Relaxed surfaces of BCdNaS3 (Cc)

Miller indices refer to the conventional cell with roughly a = 6.4 Å, b = 10.9 Å, c = 8.1 Å, beta = 117.5°. A slab's termination, or an adsorbate's site, needn't be the most stable one. Unless it was free, the lattice is the bulk crystal's, which may come from another functional.

A (001) slab (4 B, 4 Cd, 4 Na and 12 S atoms), relaxed in r2SCAN with the first 9 atoms held:
24
Lattice="6.3189 0 0 -3.0735 5.521 0 0 0 27.9378" pbc="T T F"
S 3.533 4.313 12.404
S 0.7 3.09 12.727
B 2.481 2.868 12.88
Cd 5.699 1.037 13.271
S 3.172 1.262 13.347
Na -0.915 4.355 14.591
S -0.251 1.269 15.994
S 3.303 3.72 16.318
B 2.243 5.168 16.47
Na 3.673 0.415 7.728
S 1.237 0.403 8.829
S 1.107 3.538 8.832
B 0.296 1.93 9.141
S 4.883 1.784 9.661
Cd 3.413 3.858 9.852
Na 0.046 5.2 11.048
S 0.504 4.99 16.941
Cd 2.104 1.594 17.048
Na -1.364 2.847 18.41
S 2.263 2.097 19.565
Cd 1.267 4.427 19.981
B 1.212 0.633 20.065
S 5.755 0.912 20.125
S -1.153 4.568 20.52

A (010) slab (4 B, 4 Cd, 4 Na and 12 S atoms), relaxed in r2SCAN with the first 12 atoms held:
24
Lattice="6.4042 0 0 -2.6796 7.1808 0 0 0 26.2579" pbc="T T F"
B 0.005 0.067 11.091
S -0.895 6.771 11.265
S 1.156 3.504 11.368
Cd -1.282 4.048 11.465
S 5.375 0.534 12.5
Na 2.768 1.777 12.857
Na 1.428 5.368 13.401
S 4.035 4.124 13.758
Cd 0.057 0.457 14.793
S -0.183 7.095 14.89
S 0.444 3.181 14.993
B -1.335 3.657 15.167
Na -0.685 2.416 8.173
S 1.198 4.287 8.215
S 3.148 7.148 9.374
Cd 0.786 6.422 9.513
S 3.66 2.973 9.716
B 1.975 3.648 9.741
B 3.315 0.058 16.516
S 2.321 6.563 16.541
Cd 2.126 2.832 16.745
S 4.488 3.558 16.884
S 2.538 0.697 18.043
Na -2.025 6.006 18.085

A (001) slab (8 B, 8 Cd, 8 Na and 24 S atoms), relaxed in r2SCAN with the first 22 atoms held:
48
Lattice="6.4042 0 0 0 10.8948 0 0 0 29.1817" pbc="T T F"
S 2.307 4.588 12.404
S 5.509 10.035 12.404
S 3.019 0.962 12.727
S 6.221 6.41 12.727
B 0.528 4.762 12.88
B 3.73 10.21 12.88
Cd 0.58 1.06 13.271
S 5.897 3.353 13.347
Cd 3.782 6.507 13.271
S 2.695 8.8 13.347
Na 3.291 2.995 14.591
Na 0.088 8.443 14.591
S 0.967 0.86 15.994
S 4.169 6.307 15.994
S 1.679 4.485 16.318
S 4.881 9.933 16.318
B 5.592 0.685 16.47
B 2.39 6.133 16.47
S 4.557 2.095 16.937
Cd 5.644 4.388 16.861
S 1.355 7.542 16.937
Cd 2.442 9.835 16.861
Na 5.344 2.409 7.67
S 0.331 6.321 8.83
S 0.993 9.945 8.843
S 3.555 0.817 8.953
S 4.203 4.468 9.006
B 1.743 0.649 9.187
B 4.986 6.102 9.259
Cd 4.989 9.711 9.5
Cd 1.768 4.433 9.559
S 0.744 2.103 9.69
S 3.954 7.47 9.849
Na 1.344 7.975 10.789
Na 4.528 2.52 10.953
Na 5.031 7.926 18.154
Na 1.638 2.538 18.303
S 6.107 4.704 19.492
S 2.893 10.276 19.502
Cd 4.473 1.463 19.603
Cd 1.273 6.69 19.57
B 4.356 4.916 20.014
B 1.13 10.391 20.084
S 3.678 6.603 20.192
S 0.42 1.118 20.361
S 3.29 3.521 20.369
S 0.235 8.852 20.452
Na 4.15 8.911 21.502

A (11-2) slab (6 B, 6 Cd, 6 Na and 18 S atoms), relaxed in r2SCAN with the first 14 atoms held:
36
Lattice="6.3189 0 0 1.7156 10.625 0 0 0 25.8044" pbc="T T F"
Cd 4.453 1.12 10.932
Na 3.103 8.157 11.141
Cd 6.643 5.641 11.658
S 4.115 5.527 11.866
S 7.32 9.792 11.986
S 1.644 3.761 12.645
B 3.425 4.027 12.607
Na 1.176 1.013 12.821
B 6.26 8.828 13.077
S 4.476 2.641 13.233
S 4.521 9.275 13.301
S 7.011 7.311 13.822
Cd 3.095 7.676 14.663
Na 6.348 4.088 14.873
Na 4.192 1.423 7.594
S 2.038 3.05 7.728
S 6.991 9.453 7.806
Cd 3.035 9.503 8.449
S 4.609 7.629 8.737
B 6.388 8.013 8.757
B 1.192 2.221 9.042
Na 3.554 4.984 9.071
S 5.777 2.68 9.448
S 1.205 6.857 9.582
S 2.007 0.801 10.017
Cd 3.515 1.523 15.437
S 0.945 1.398 15.754
S 4.299 5.7 15.854
B 1.906 10.39 16.363
S 6.441 10.293 16.511
Na 6.517 7.57 16.728
B 3.269 4.655 16.891
S 2.882 8.983 16.869
S 1.508 5.049 17.198
Cd 6.389 3.06 17.529
S 3.906 3.1 17.655

A (11-1) slab (4 B, 4 Cd, 4 Na and 12 S atoms), relaxed in r2SCAN with the first 10 atoms held:
24
Lattice="6.3189 0 0 -1.3579 7.5433 0 0 0 25.1445" pbc="T T F"
Cd 1.379 3.901 10.784
B 0.351 7.256 10.802
S 4.889 7.043 10.966
S 1.403 6.361 12.032
Na 4.422 4.743 12.479
Na 4.632 0.887 12.741
S 2.531 2.725 12.666
B 1.471 2.427 14.091
S -0.268 2.926 14.065
Cd 0.496 6.498 14.434
S 4.942 2.439 7.402
Na 1.484 2.394 7.513
B 4.377 3.431 8.839
S 2.844 4.408 8.759
Cd 4.926 0.693 9.282
S 2.408 0.496 9.357
S 5.286 3.238 10.447
S 4.317 6.475 14.715
S 2.078 1.524 15.574
Cd 4.27 2.607 15.746
B 3.61 5.565 16.124
S 1.839 5.761 16.419
Na 0.825 3.495 17.199
S 4.494 4.485 17.351
